Relaxed point defects in Bi3O4I (Pna21)

Each is one defect in a periodic cell, named by the atoms that it adds and removes. Nearby atoms may have rearranged, and its site needn't be the most stable one. Unless it was free, the lattice is the bulk crystal's, which may come from another functional.

Bi in place of one O atom (Bi49I16O63, charge +1), loosely relaxed in r2SCAN+rVV10:
128
Lattice="0 8.4709 0 0 0 16.5011 19.4307 0 0" pbc="T T T"
Bi 0.502 0.876 0.103
Bi 0.577 5.129 0.059
O 8.376 1.188 0.454
O 17.963 5.138 0.495
O 8.385 5.425 0.475
O 17.896 0.907 0.552
O 10 3.292 0.75
O 10.006 7.529 0.736
O 0.192 3.035 0.833
O 0.161 7.248 0.853
Bi 7.571 7.711 0.939
Bi 7.595 3.476 0.951
Bi 17.157 2.846 1.148
Bi 17.176 7.036 1.146
O 11.063 1.17 2.078
O 1.303 5.162 2.12
O 11.083 5.401 2.073
O 6.16 0.674 2.213
O 1.272 0.908 2.154
O 6.164 4.917 2.219
Bi 3.972 0.816 2.33
O 15.859 1.392 2.412
Bi 3.972 5.094 2.351
O 15.895 5.552 2.41
Bi 13.671 1.222 2.477
Bi 13.687 5.45 2.475
Bi 10.548 3.316 2.915
Bi 10.542 7.549 2.902
O 8.346 7.677 2.944
Bi 0.808 2.99 2.979
O 8.349 3.435 2.955
Bi 0.799 7.215 2.992
O 18.044 2.839 3.105
O 18.043 7.055 3.113
O 3.461 2.968 3.152
O 3.467 7.208 3.175
O 13.172 3.321 3.319
O 13.179 7.549 3.315
Bi 7.005 0.658 4.19
Bi 6.996 4.889 4.199
Bi 16.678 1.41 4.396
Bi 16.68 5.631 4.412
O 4.533 0.851 4.459
O 4.542 5.097 4.475
O 14.242 1.212 4.64
O 14.257 5.442 4.638
O 6.182 2.953 4.696
O 6.193 7.196 4.705
O 15.879 3.347 4.906
O 15.877 7.583 4.88
Bi 4.163 2.953 5.227
Bi 4.181 7.2 5.254
Bi 13.837 3.339 5.396
Bi 13.841 7.575 5.389
I 0.887 1.021 5.704
I 10.597 1.093 5.659
I 0.937 5.207 5.713
I 10.599 5.326 5.658
I 5.825 0.921 7.716
I 5.806 5.144 7.725
I 15.511 1.204 7.949
I 15.518 5.427 7.953
Bi 9.111 3.039 8.223
Bi 9.118 7.272 8.218
Bi 18.665 7.588 8.18
Bi 18.75 3.302 8.274
O 1.315 7.599 8.528
O 11.143 3.042 8.739
O 11.148 7.28 8.732
O 1.331 3.301 8.906
O 9.511 0.939 9.012
O 19.146 1.165 9.006
O 9.506 5.174 9.004
O 19.142 5.455 8.959
Bi 2.106 5.7 9.027
Bi 2.189 1.308 9.18
Bi 11.92 0.742 9.31
Bi 11.937 4.971 9.298
O 8.383 3.062 10.294
O 18.079 3.3 10.34
O 3.551 7.165 10.256
O 8.385 7.305 10.289
O 18.035 7.547 10.29
O 3.585 2.757 10.443
Bi 5.795 7.26 10.39
Bi 5.777 2.996 10.491
O 13.266 3.494 10.582
O 13.229 7.722 10.607
Bi 15.462 3.351 10.698
Bi 15.417 7.602 10.697
Bi 8.897 0.915 11.15
Bi 8.901 5.143 11.146
Bi 18.538 5.496 11.124
O 1.344 5.882 11.068
O 1.449 1.109 11.222
Bi 18.603 1.156 11.162
O 11.084 0.767 11.288
O 6.234 0.888 11.273
O 11.103 5.006 11.271
O 6.284 5.212 11.289
O 16.003 1.21 11.545
O 16.023 5.464 11.54
Bi 2.172 3.386 11.92
Bi 2.795 7.043 12.237
O 5.111 7.303 12.55
Bi 12.436 3.559 12.566
Bi 12.424 7.787 12.592
O 5.617 3.042 12.657
O 3.535 5.049 12.687
O 14.884 3.352 12.845
O 14.873 7.585 12.852
O 13.244 1.253 13.079
O 13.253 5.495 13.077
Bi 5.602 5.127 13.334
Bi 5.725 0.911 13.394
Bi 15.269 1.247 13.617
Bi 15.28 5.482 13.614
I 8.973 3.156 13.919
I 18.484 3.244 13.928
I 8.792 7.332 13.893
I 18.637 7.453 13.884
Bi 2.752 1.4 13.967
I 4.067 3.053 16.001
I 4.027 7.109 16.063
I 13.653 3.313 16.181
I 13.658 7.546 16.187
Bi 10.424 1.193 16.488
Bi 10.428 5.426 16.489

Bi in place of one O atom (Bi49I16O63, charge +3), loosely relaxed in r2SCAN+rVV10:
128
Lattice="0 8.4709 0 0 0 16.5011 19.4307 0 0" pbc="T T T"
Bi 0.629 5.15 0.136
Bi 0.598 0.881 0.208
O 8.369 5.437 0.338
O 8.37 1.202 0.354
O 17.99 0.911 0.615
O 9.99 3.307 0.627
O 18.013 5.157 0.552
O 9.995 7.54 0.626
Bi 7.575 3.495 0.843
O 0.246 3.048 0.91
O 0.24 7.269 0.928
Bi 7.561 7.734 0.85
Bi 17.214 2.847 1.18
Bi 17.207 7.056 1.177
O 11.067 1.181 1.963
O 11.071 5.416 1.962
O 6.17 0.702 2.113
O 6.178 4.95 2.109
Bi 3.983 0.872 2.217
Bi 3.99 5.122 2.223
O 1.331 5.171 2.206
O 1.305 0.924 2.255
O 15.892 1.392 2.416
O 15.904 5.581 2.412
Bi 13.704 1.228 2.46
Bi 13.706 5.459 2.46
Bi 10.546 3.327 2.794
O 8.35 3.455 2.843
Bi 10.544 7.562 2.791
O 8.349 7.689 2.847
O 3.49 3.033 3.043
O 3.49 7.261 3.05
O 18.069 2.852 3.148
Bi 0.829 3.021 3.055
O 18.067 7.062 3.145
Bi 0.823 7.223 3.072
O 13.18 3.322 3.297
O 13.189 7.555 3.295
Bi 7.02 0.701 4.087
Bi 7.024 4.934 4.082
O 4.561 5.149 4.348
O 4.561 0.908 4.351
Bi 16.683 1.408 4.414
Bi 16.682 5.63 4.418
O 14.257 1.21 4.633
O 14.256 5.443 4.63
O 6.226 3.01 4.652
O 6.229 7.248 4.666
O 15.878 3.346 4.903
O 15.881 7.58 4.896
Bi 4.192 3.009 5.121
Bi 4.196 7.25 5.127
Bi 13.834 3.339 5.369
Bi 13.837 7.575 5.368
I 10.57 1.117 5.587
I 10.563 5.332 5.584
I 1.02 1.023 5.911
I 0.955 5.227 5.856
I 5.75 0.993 7.74
I 5.813 5.222 7.723
I 15.648 1.173 7.978
I 15.612 5.394 7.965
Bi 9.17 3.084 8.073
Bi 9.153 7.324 8.087
Bi 18.818 3.29 8.338
Bi 18.62 7.505 8.261
O 11.172 7.32 8.616
O 11.14 3.078 8.748
O 1.271 7.553 8.766
O 9.522 0.995 8.915
O 9.526 5.216 8.908
O 19.17 1.124 9.106
O 1.391 3.23 9.051
O 19.211 5.425 9.057
Bi 2.13 5.602 9.068
Bi 11.966 0.748 9.239
Bi 11.979 5.022 9.222
Bi 1.989 1.091 9.34
O 8.22 3.142 10.158
O 8.421 7.352 10.196
Bi 6.049 3.106 10.346
O 3.566 7.098 10.317
O 18.082 3.306 10.396
Bi 5.804 7.314 10.353
O 18.031 7.482 10.361
O 13.268 3.552 10.528
O 13.222 7.664 10.534
Bi 15.449 3.355 10.681
Bi 15.405 7.535 10.684
Bi 8.969 5.265 11.047
Bi 8.944 0.909 11.058
O 11.109 0.715 11.194
O 6.359 1.007 11.237
Bi 18.406 1.114 11.24
O 11.147 5.107 11.191
O 6.356 5.238 11.242
O 1.546 5.413 11.197
Bi 18.594 5.394 11.237
O 1.239 0.986 11.429
O 15.928 1.171 11.526
O 16.09 5.412 11.572
Bi 3.015 3.685 11.667
Bi 2.888 7.19 12.345
O 3.651 0.992 12.534
O 5.304 3.168 12.509
Bi 12.428 3.54 12.505
O 5.224 7.33 12.545
Bi 12.399 7.726 12.523
O 14.818 3.329 12.819
O 14.823 7.539 12.824
O 13.179 1.22 13.026
O 3.662 5.225 12.97
O 13.217 5.46 13.075
Bi 5.645 1.04 13.278
Bi 5.787 5.232 13.349
Bi 1.851 1.731 13.507
Bi 15.18 1.211 13.614
Bi 15.236 5.453 13.635
I 8.756 3.183 13.77
I 8.729 7.42 13.759
I 18.567 7.472 13.937
I 18.403 3.254 13.981
I 3.806 3.033 15.757
I 3.854 7.337 15.806
I 13.683 3.311 16.161
I 13.688 7.551 16.165
Bi 10.42 1.204 16.388
Bi 10.422 5.439 16.387

Bi in place of one O atom (Bi49I16O63, charge +5), relaxed in r2SCAN+rVV10:
128
Lattice="0 8.4709 0 0 0 16.5011 19.4307 0 0" pbc="T T T"
Bi 0.791 0.913 0.082
Bi 0.794 5.164 0.089
O 8.644 5.418 0.193
O 8.626 1.191 0.365
O 18.227 0.921 0.647
O 10.23 3.307 0.567
O 10.232 7.523 0.583
Bi 7.852 3.487 0.706
O 18.226 5.152 0.654
Bi 7.826 7.657 0.705
O 0.503 3.053 0.857
O 0.496 7.291 0.86
Bi 17.404 2.832 1.196
Bi 17.391 7.062 1.198
O 11.284 1.171 1.944
O 11.291 5.416 1.938
O 6.387 0.56 1.977
Bi 4.226 0.829 2.007
O 6.437 5.062 1.952
Bi 4.253 5.195 2.022
O 1.561 0.932 2.143
O 1.553 5.178 2.153
O 16.098 1.398 2.434
O 16.096 5.619 2.439
Bi 13.895 1.245 2.48
Bi 13.899 5.48 2.481
O 3.865 3.045 2.739
O 8.587 3.548 2.724
Bi 10.766 3.333 2.765
O 8.525 7.539 2.766
Bi 10.75 7.542 2.766
Bi 1.063 3.014 2.945
O 3.715 7.284 2.881
Bi 1.052 7.253 2.951
O 18.337 2.838 3.135
O 18.312 7.075 3.142
O 13.374 3.339 3.316
O 13.356 7.571 3.32
Bi 7.279 0.625 3.919
Bi 7.324 5.026 3.901
O 4.786 0.908 4.153
O 4.776 5.198 4.166
Bi 16.864 1.409 4.436
Bi 16.858 5.646 4.442
O 6.562 3.059 4.515
O 14.464 1.23 4.651
O 14.464 5.468 4.654
O 6.45 7.284 4.735
Bi 4.536 3.032 4.757
O 16.079 3.367 4.915
O 16.073 7.604 4.927
Bi 4.378 7.274 4.975
Bi 14.029 3.363 5.384
Bi 14.02 7.6 5.386
I 10.629 1.099 5.592
I 10.657 5.317 5.595
I 1.038 0.981 5.967
I 1.042 5.292 5.978
Bi 2.637 3.162 7.298
I 5.201 0.987 7.709
I 5.145 5.19 7.733
I 15.724 1.195 8.003
Bi 8.898 3.024 8.05
I 15.707 5.377 7.998
Bi 8.894 7.262 8.07
Bi 18.599 3.248 8.643
Bi 18.456 7.488 8.554
O 10.821 3.024 8.848
O 10.861 7.257 8.755
O 9.198 0.937 8.853
O 9.191 5.155 8.858
O 1.171 7.463 8.892
O 1.376 3.215 9.029
Bi 11.724 0.711 9.197
Bi 11.724 4.956 9.204
O 19.108 1.084 9.368
O 19.066 5.366 9.375
Bi 1.938 0.822 9.762
Bi 1.891 5.676 9.801
O 7.83 3.074 10.093
O 8.042 7.302 10.146
Bi 5.681 3.066 10.426
O 13.084 3.606 10.529
Bi 5.495 7.327 10.505
O 13.05 7.828 10.52
O 17.85 7.495 10.607
O 17.965 3.226 10.66
O 3.162 7.464 10.737
Bi 15.232 7.62 10.739
Bi 15.255 3.374 10.753
Bi 8.68 0.875 11.007
Bi 8.672 5.216 11.01
O 10.859 0.772 11.144
O 10.873 5.068 11.15
O 6.058 0.946 11.245
O 6.075 5.151 11.231
O 15.812 1.199 11.617
Bi 18.356 1.169 11.566
O 15.767 5.453 11.603
Bi 18.273 5.487 11.57
O 1.212 1.199 11.709
O 1.013 5.995 11.679
Bi 12.169 3.566 12.483
Bi 12.17 7.801 12.491
O 4.968 3.02 12.561
O 5.151 7.297 12.652
O 3.443 5.17 12.771
O 14.551 7.58 12.842
O 14.595 3.344 12.851
Bi 2.581 7.19 12.85
Bi 2.657 2.839 12.952
O 3.513 0.898 13.109
O 12.925 1.26 13.126
O 12.909 5.474 13.167
Bi 5.491 5.148 13.343
Bi 5.612 0.915 13.404
Bi 14.955 1.24 13.67
I 8.574 3.106 13.693
Bi 14.941 5.489 13.679
I 8.651 7.338 13.691
I 18.717 3.197 14.115
I 18.201 7.437 14.162
I 3.812 3.078 15.774
I 4.257 7.263 15.858
I 13.84 3.324 16.257
Bi 10.713 5.436 16.339
I 13.841 7.564 16.253
Bi 10.665 1.193 16.367

Bi in place of one O atom (Bi49I16O63, charge -1), loosely relaxed in r2SCAN+rVV10:
128
Lattice="0 8.4709 0 0 0 16.5011 19.4307 0 0" pbc="T T T"
Bi 10.467 1.219 0.069
Bi 10.48 5.442 0.058
O 18.047 5.139 0.369
O 17.941 0.909 0.454
O 8.443 5.454 0.549
O 8.436 1.206 0.563
O 0.247 3.044 0.67
O 0.238 7.248 0.67
O 10.079 7.544 0.835
O 10.104 3.316 0.859
Bi 17.233 2.856 1.01
Bi 17.271 7.051 0.982
Bi 7.649 3.529 1.129
Bi 7.635 7.738 1.072
O 1.38 0.926 1.95
O 1.406 5.159 1.936
O 11.142 1.185 2.161
O 11.158 5.427 2.153
O 6.267 0.73 2.339
O 15.931 1.429 2.318
O 15.97 5.578 2.289
Bi 4.075 0.874 2.395
Bi 13.741 1.248 2.392
O 6.313 5.03 2.388
Bi 4.109 5.109 2.405
Bi 13.757 5.478 2.383
Bi 0.904 2.996 2.81
Bi 0.909 7.229 2.803
O 18.134 2.85 2.97
Bi 10.642 3.349 3.015
O 18.138 7.065 2.957
Bi 10.622 7.574 2.991
O 8.462 3.512 3.136
O 8.429 7.704 3.073
O 13.276 3.347 3.234
O 13.267 7.573 3.236
O 3.534 3.006 3.251
O 3.536 7.27 3.254
Bi 7.055 0.704 4.334
Bi 16.786 1.442 4.275
Bi 16.786 5.665 4.267
Bi 7.069 4.952 4.39
O 14.332 1.236 4.542
O 14.354 5.467 4.531
O 4.637 0.894 4.555
O 4.647 5.131 4.593
O 6.252 2.99 4.804
O 16.002 3.368 4.839
O 6.256 7.235 4.84
O 15.995 7.606 4.791
Bi 4.219 2.998 5.321
Bi 13.955 3.368 5.317
Bi 4.214 7.24 5.323
Bi 13.956 7.599 5.309
I 0.959 1.01 5.52
I 0.997 5.228 5.531
I 10.7 1.104 5.763
I 10.727 5.356 5.769
I 5.813 0.898 7.809
I 5.791 5.114 7.832
I 15.402 5.447 7.842
I 15.389 1.209 7.851
Bi 18.671 7.581 7.993
Bi 18.724 3.327 8.052
Bi 8.973 3.011 8.293
Bi 8.97 7.247 8.296
O 1.3 7.611 8.439
O 1.311 3.327 8.645
O 19.047 1.185 8.761
O 11.003 3.02 8.804
O 19.081 5.456 8.766
O 11.004 7.258 8.789
Bi 2.091 5.723 9.042
O 9.373 0.911 9.064
Bi 2.157 1.381 9.088
O 9.372 5.146 9.053
Bi 11.792 0.731 9.301
Bi 11.806 4.969 9.286
O 18.022 3.31 10.109
O 17.973 7.545 10.068
O 3.5 2.772 10.439
O 8.301 3.027 10.368
O 3.419 7.113 10.408
O 8.314 7.271 10.372
O 13.173 3.485 10.529
Bi 5.702 2.937 10.624
Bi 15.354 3.352 10.605
Bi 5.629 7.214 10.566
Bi 15.321 7.594 10.604
O 13.142 7.705 10.552
Bi 18.506 1.182 10.918
Bi 18.469 5.488 10.924
O 1.238 1.228 10.99
O 1.186 5.808 10.964
Bi 8.8 0.879 11.231
Bi 8.806 5.125 11.222
O 11.002 0.759 11.295
O 11.028 5.01 11.276
O 6.161 0.815 11.381
O 15.834 1.213 11.429
O 6.236 5.163 11.391
O 15.842 5.459 11.427
Bi 2.147 3.218 12.081
Bi 2.642 6.92 12.428
Bi 12.373 3.546 12.539
Bi 12.365 7.77 12.563
O 5.004 7.214 12.699
O 5.71 2.975 12.774
O 14.806 3.346 12.764
O 3.549 4.876 12.847
O 14.806 7.577 12.77
O 13.169 1.239 13.074
O 13.175 5.479 13.085
Bi 15.221 1.239 13.524
Bi 5.562 5.051 13.464
Bi 15.232 5.475 13.525
Bi 5.691 0.875 13.557
I 18.496 7.435 13.723
I 18.362 3.201 13.769
Bi 2.814 1.156 13.991
I 9.047 3.149 14.027
I 8.958 7.315 13.971
I 13.705 3.325 16.14
I 13.709 7.565 16.138
I 4.146 7.163 16.214
I 4.494 3.137 16.322
Bi 0.56 0.899 16.404
Bi 0.65 5.123 16.395

Bi in place of one O atom (Bi49I16O63, charge +2, atomic moments summing to 0.7 μB), loosely relaxed in r2SCAN+rVV10:
128
Lattice="0 8.4709 0 0 0 16.5011 19.4307 0 0" pbc="T T T"
Bi 0.626 5.121 0.117
Bi 0.598 0.853 0.193
O 8.369 5.442 0.347
O 8.369 1.207 0.361
O 17.996 0.887 0.63
O 9.99 3.31 0.632
O 18.021 5.132 0.573
O 9.994 7.544 0.63
Bi 7.572 3.5 0.848
O 0.245 3.026 0.894
O 0.243 7.242 0.912
Bi 7.558 7.738 0.854
Bi 17.221 2.834 1.166
Bi 17.213 7.041 1.165
O 11.067 1.185 1.965
O 11.071 5.419 1.963
O 6.173 0.71 2.127
O 6.181 4.951 2.122
O 1.304 0.903 2.244
Bi 3.983 0.861 2.237
O 1.339 5.149 2.182
Bi 3.989 5.109 2.242
O 15.889 1.388 2.412
O 15.902 5.574 2.407
Bi 13.704 1.23 2.451
Bi 13.704 5.46 2.451
Bi 10.545 3.33 2.796
O 8.349 3.451 2.849
Bi 10.544 7.566 2.793
O 8.349 7.691 2.852
Bi 0.829 3.004 3.043
O 18.068 2.847 3.14
O 3.485 3.017 3.071
O 18.068 7.051 3.138
Bi 0.827 7.205 3.06
O 3.484 7.245 3.077
O 13.183 3.322 3.286
O 13.19 7.555 3.284
Bi 7.018 0.697 4.102
Bi 7.019 4.928 4.098
O 4.562 0.895 4.373
Bi 16.683 1.405 4.409
O 4.566 5.136 4.372
Bi 16.678 5.627 4.414
O 14.255 1.211 4.623
O 6.22 2.997 4.644
O 14.253 5.443 4.62
O 6.224 7.239 4.657
O 15.875 3.343 4.894
O 15.878 7.577 4.882
Bi 4.192 2.995 5.144
Bi 4.197 7.239 5.15
Bi 13.831 3.339 5.361
Bi 13.836 7.576 5.36
I 10.588 1.131 5.567
I 10.569 5.351 5.565
I 0.955 5.208 5.842
I 0.993 1.014 5.853
I 5.754 1.006 7.718
I 5.911 5.235 7.702
I 15.62 5.401 7.942
I 15.654 1.16 7.957
Bi 9.163 3.115 8.08
Bi 9.148 7.348 8.083
Bi 18.654 7.492 8.275
Bi 18.861 3.272 8.355
O 11.177 7.346 8.592
O 11.158 3.098 8.7
O 1.308 7.544 8.74
O 9.52 1.019 8.9
O 9.542 5.251 8.894
O 19.19 1.109 9.13
O 1.427 3.228 9.06
O 19.213 5.415 9.057
Bi 2.197 5.571 9.096
Bi 11.958 0.77 9.226
Bi 11.977 5.039 9.201
Bi 2.028 1.056 9.407
O 8.288 3.18 10.152
O 8.404 7.38 10.175
Bi 5.973 3.184 10.334
O 3.535 7.212 10.328
O 18.11 3.29 10.403
Bi 5.777 7.363 10.37
O 18.046 7.468 10.371
O 13.28 3.56 10.497
O 13.225 7.68 10.51
Bi 15.461 3.352 10.668
Bi 15.408 7.529 10.671
Bi 8.915 0.95 11.037
Bi 8.96 5.275 11.037
O 11.087 0.731 11.176
O 6.304 1.024 11.216
O 11.148 5.106 11.172
O 6.365 5.279 11.248
O 1.544 5.44 11.185
Bi 18.618 5.384 11.231
Bi 18.419 1.098 11.259
O 1.236 0.934 11.476
O 15.917 1.161 11.516
O 16.069 5.404 11.561
Bi 3.02 3.662 11.673
Bi 2.87 7.225 12.378
O 5.316 3.194 12.513
Bi 12.423 3.543 12.472
Bi 12.385 7.724 12.493
O 3.647 1.033 12.582
O 5.219 7.358 12.566
O 14.796 3.318 12.799
O 14.804 7.529 12.806
O 13.156 1.211 13.021
O 3.665 5.24 12.96
O 13.199 5.457 13.069
Bi 5.653 1.081 13.274
Bi 5.773 5.255 13.349
Bi 15.165 1.202 13.599
Bi 1.809 1.682 13.609
Bi 15.228 5.445 13.619
I 8.787 3.207 13.783
I 8.734 7.448 13.782
I 18.277 3.2 14.002
I 18.456 7.427 13.972
I 3.858 2.976 15.828
I 3.915 7.304 15.876
I 13.676 3.307 16.164
I 13.685 7.546 16.167
Bi 10.417 1.207 16.388
Bi 10.42 5.443 16.387

Bi in place of one O atom (Bi49I16O63, charge +4, atomic moments summing to 0.7 μB), loosely relaxed in r2SCAN+rVV10:
128
Lattice="0 8.4709 0 0 0 16.5011 19.4307 0 0" pbc="T T T"
Bi 0.632 5.194 0.2
Bi 0.568 0.95 0.309
O 8.363 1.205 0.346
O 8.361 5.442 0.329
O 18 5.209 0.525
O 9.978 3.309 0.616
O 9.98 7.542 0.614
O 17.96 0.964 0.659
Bi 7.565 3.5 0.832
Bi 7.556 7.738 0.837
O 0.223 3.104 0.992
O 0.23 7.319 0.991
Bi 17.184 2.902 1.245
Bi 17.193 7.074 1.232
O 11.062 1.182 1.954
O 11.068 5.417 1.952
O 6.15 0.719 2.099
O 6.159 4.958 2.098
Bi 3.969 0.907 2.223
Bi 3.975 5.143 2.229
O 1.276 0.977 2.336
O 1.314 5.212 2.282
O 15.88 1.42 2.441
O 15.909 5.552 2.425
Bi 13.694 1.232 2.454
Bi 13.702 5.457 2.451
Bi 10.539 3.33 2.783
O 8.338 3.464 2.831
Bi 10.538 7.565 2.778
O 8.336 7.698 2.831
O 3.481 3.066 3.043
O 3.482 7.292 3.042
Bi 0.801 3.073 3.136
Bi 0.81 7.254 3.136
O 18.045 2.901 3.211
O 18.065 7.033 3.191
O 13.163 3.321 3.286
O 13.171 7.552 3.282
Bi 7.022 0.716 4.065
Bi 7.025 4.948 4.063
O 4.545 0.937 4.344
O 4.542 5.175 4.341
Bi 16.649 1.41 4.447
Bi 16.655 5.617 4.451
O 14.231 1.211 4.635
O 14.23 5.44 4.627
O 6.223 3.034 4.651
O 6.223 7.274 4.66
O 15.844 3.344 4.932
O 15.85 7.58 4.882
Bi 4.193 3.036 5.122
Bi 4.194 7.277 5.119
Bi 13.793 3.339 5.367
Bi 13.808 7.572 5.358
I 10.556 1.117 5.574
I 10.553 5.332 5.564
I 0.902 5.255 5.907
I 1.054 1.039 5.997
I 5.747 0.988 7.72
I 5.844 5.221 7.696
I 15.682 1.165 7.981
Bi 9.183 3.068 8.034
I 15.642 5.398 7.965
Bi 9.175 7.309 8.052
Bi 18.836 3.27 8.337
Bi 18.63 7.492 8.289
O 11.186 7.305 8.605
O 11.14 3.061 8.744
O 9.526 0.981 8.886
O 9.534 5.198 8.88
O 1.271 7.527 8.851
O 1.425 3.208 9.046
Bi 2.142 5.556 9.034
O 19.185 1.118 9.143
O 19.222 5.4 9.071
Bi 11.979 0.74 9.215
Bi 11.988 5.007 9.193
Bi 1.996 1.078 9.37
O 8.195 3.121 10.115
O 3.623 7.023 10.238
O 8.436 7.332 10.168
Bi 6.047 3.089 10.3
Bi 5.848 7.295 10.301
O 18.098 3.299 10.405
O 18.041 7.469 10.384
O 13.278 3.548 10.513
O 13.24 7.678 10.52
Bi 15.456 3.358 10.667
Bi 15.42 7.545 10.675
Bi 8.952 0.896 11.024
Bi 8.984 5.254 11.015
O 11.113 0.715 11.171
O 6.342 0.996 11.201
O 11.161 5.109 11.168
O 6.372 5.216 11.21
O 1.628 5.337 11.18
Bi 18.597 5.384 11.232
Bi 18.4 1.146 11.251
O 1.226 1.119 11.496
O 15.928 1.182 11.515
O 16.148 5.408 11.579
Bi 2.996 3.532 11.816
Bi 2.914 7.056 12.241
O 3.631 1.036 12.547
O 5.302 3.154 12.475
Bi 12.434 3.552 12.486
O 5.213 7.306 12.503
Bi 12.403 7.733 12.499
O 14.835 3.337 12.811
O 14.854 7.543 12.818
O 13.187 1.225 13.006
O 3.687 5.172 12.959
O 13.242 5.471 13.033
Bi 5.655 1.01 13.245
Bi 5.835 5.209 13.309
Bi 15.175 1.221 13.608
Bi 15.243 5.458 13.629
Bi 1.816 1.353 13.67
I 8.705 3.16 13.74
I 8.7 7.404 13.724
I 18.633 3.246 13.985
I 18.777 7.499 13.963
I 3.735 3.069 15.701
I 3.677 7.438 15.693
I 13.681 3.317 16.146
I 13.703 7.554 16.148
Bi 10.414 1.206 16.381
Bi 10.416 5.441 16.379

Bi in place of one O atom (Bi49I16O63, charge -2, atomic moments summing to 0.7 μB), loosely relaxed in r2SCAN+rVV10:
128
Lattice="0 8.4709 0 0 0 16.5011 19.4307 0 0" pbc="T T T"
Bi 0.863 0.984 0.103
Bi 0.889 5.21 0.078
O 8.414 5.362 0.265
O 8.34 1.043 0.4
O 18.268 5.211 0.511
O 18.248 0.981 0.589
O 10.019 3.22 0.589
O 10.098 7.432 0.606
O 0.472 3.126 0.822
Bi 7.599 3.438 0.806
O 0.417 7.344 0.837
Bi 17.417 2.964 0.898
Bi 17.491 7.147 1.019
Bi 7.501 7.595 0.975
O 11.05 1.107 1.918
O 15.801 1.584 1.909
O 11.123 5.318 1.893
Bi 13.685 1.216 2.149
O 6.431 4.897 2.091
O 1.543 5.245 2.143
O 1.433 1.022 2.186
Bi 13.837 5.408 2.23
O 16.018 5.57 2.199
O 6.24 0.487 2.342
Bi 4.135 5.216 2.299
Bi 3.992 0.887 2.688
Bi 10.626 3.231 2.736
Bi 10.649 7.425 2.743
O 8.409 3.227 2.816
O 18.084 2.957 2.921
O 8.464 7.471 2.891
Bi 0.937 3.082 3.049
O 13.2 3.271 3.048
O 18.199 7.052 3.037
O 13.279 7.465 3.023
Bi 1.021 7.294 3.057
O 3.419 3.394 3.345
O 3.577 7.166 3.313
Bi 16.645 1.402 3.931
Bi 7.372 0.754 4.125
Bi 7.205 4.731 4.08
Bi 16.805 5.599 4.198
O 14.253 1.152 4.307
O 5.075 5.268 4.29
O 14.287 5.373 4.394
O 6.243 2.807 4.624
O 15.919 3.28 4.696
O 15.946 7.51 4.704
Bi 13.88 3.276 5.141
Bi 13.904 7.521 5.12
O 6.439 7.622 5.107
Bi 4.256 3.325 5.403
Bi 2.56 0.896 5.499
I 10.707 5.288 5.547
Bi 4.45 7.063 5.539
I 10.788 1.061 5.571
I 0.854 5.345 5.824
I 18.868 1.288 6.009
I 15.226 1.194 7.829
I 15.426 5.428 7.788
I 5.824 0.975 8.018
I 6.098 5.128 7.989
Bi 9.03 3.021 8.131
Bi 9.02 7.265 8.118
Bi 18.602 3.367 8.452
Bi 18.594 7.587 8.45
O 11.069 3.027 8.645
O 11.062 7.266 8.63
O 1.237 3.334 8.847
O 9.437 0.921 8.888
O 9.475 5.161 8.887
O 1.224 7.613 8.86
Bi 11.847 0.737 9.169
O 18.999 1.22 9.215
Bi 11.836 4.983 9.164
O 19.08 5.462 9.215
Bi 2.078 1.411 9.342
Bi 2.022 5.661 9.353
O 8.358 3.045 10.202
O 8.338 7.282 10.19
O 13.187 3.495 10.467
O 13.175 7.713 10.469
O 3.479 2.853 10.592
O 17.991 3.337 10.57
Bi 15.39 3.358 10.576
O 3.47 7.087 10.591
Bi 15.385 7.601 10.576
O 17.977 7.562 10.559
Bi 5.673 2.994 10.675
Bi 5.667 7.243 10.669
Bi 8.822 0.899 11.041
Bi 8.816 5.143 11.033
O 11.017 0.774 11.167
O 11.021 5.019 11.161
O 15.877 1.22 11.428
Bi 18.528 1.25 11.368
O 1.295 1.403 11.361
O 15.879 5.46 11.425
Bi 18.519 5.484 11.379
O 1.293 5.638 11.372
O 6.203 0.919 11.525
O 6.199 5.168 11.519
Bi 12.345 3.55 12.426
Bi 12.344 7.78 12.433
Bi 2.695 2.843 12.604
Bi 2.697 7.083 12.604
O 14.811 3.347 12.72
O 14.801 7.582 12.719
O 5.105 3.03 12.838
O 5.108 7.273 12.822
O 13.146 1.245 12.959
O 13.145 5.481 12.969
O 3.49 0.897 13.09
O 3.488 5.135 13.084
Bi 15.169 1.242 13.499
Bi 15.173 5.481 13.495
Bi 5.525 0.901 13.607
Bi 5.521 5.143 13.604
I 8.782 3.097 13.786
I 8.779 7.341 13.785
I 18.531 3.277 14.061
I 18.421 7.502 14.079
I 13.572 3.287 15.953
I 4.022 7.322 16.045
I 13.68 7.505 15.982
I 4.025 3.023 16.113
Bi 10.357 1.078 16.347
Bi 10.455 5.356 16.312
